Relaxed crystal structures

PbCdTe2 (I-42d), relaxed in r2SCAN:
{"group": "I-42d", "cell": {"a": 7.039, "c": 13.335}, "sites": [["Cd", "4a", 0, 0, 0], ["Pb", "4b", 0, 0, 0.5], ["Te", "8d", 0.213, 0.25, 0.125]]}

BaCdTe2 (I-42d), relaxed in r2SCAN:
{"group": "I-42d", "cell": {"a": 8.244, "c": 9.005}, "sites": [["Cd", "4a", 0, 0, 0], ["Ba", "4b", 0, 0, 0.5], ["Te", "8d", 0.1919, 0.25, 0.125]]}

CdCrTe2 (I-42d), relaxed in r2SCAN:
{"group": "I-42d", "cell": {"a": 6.418, "c": 12.73}, "sites": [["Cd", "4a", 0, 0, 0], ["Cr", "4b", 0, 0, 0.5], ["Te", "8d", 0.2688, 0.25, 0.125]]}
